Relaxed surfaces of LiHf3N4 (R-3m)

Miller indices refer to the conventional cell with roughly a = 3.2 Å, c = 31.2 Å. A slab's termination, or an adsorbate's site, needn't be the most stable one. Unless it was free, the lattice is the bulk crystal's, which may come from another functional.

A (0001) slab with Li beyond the crystal's formula (Hf3Li2N4), relaxed in r2SCAN:
9
Lattice="3.2041 0 0 -1.602 2.7748 0 0 0 25.3878" pbc="T T F"
Li 0 0 7.872
N 1.602 0.925 8.889
Hf 0 1.85 10.041
N 0 0 11.366
Hf 1.602 0.925 12.694
N 0 1.85 14.022
Hf 0 0 15.346
N 1.602 0.925 16.499
Li 0 1.85 17.516
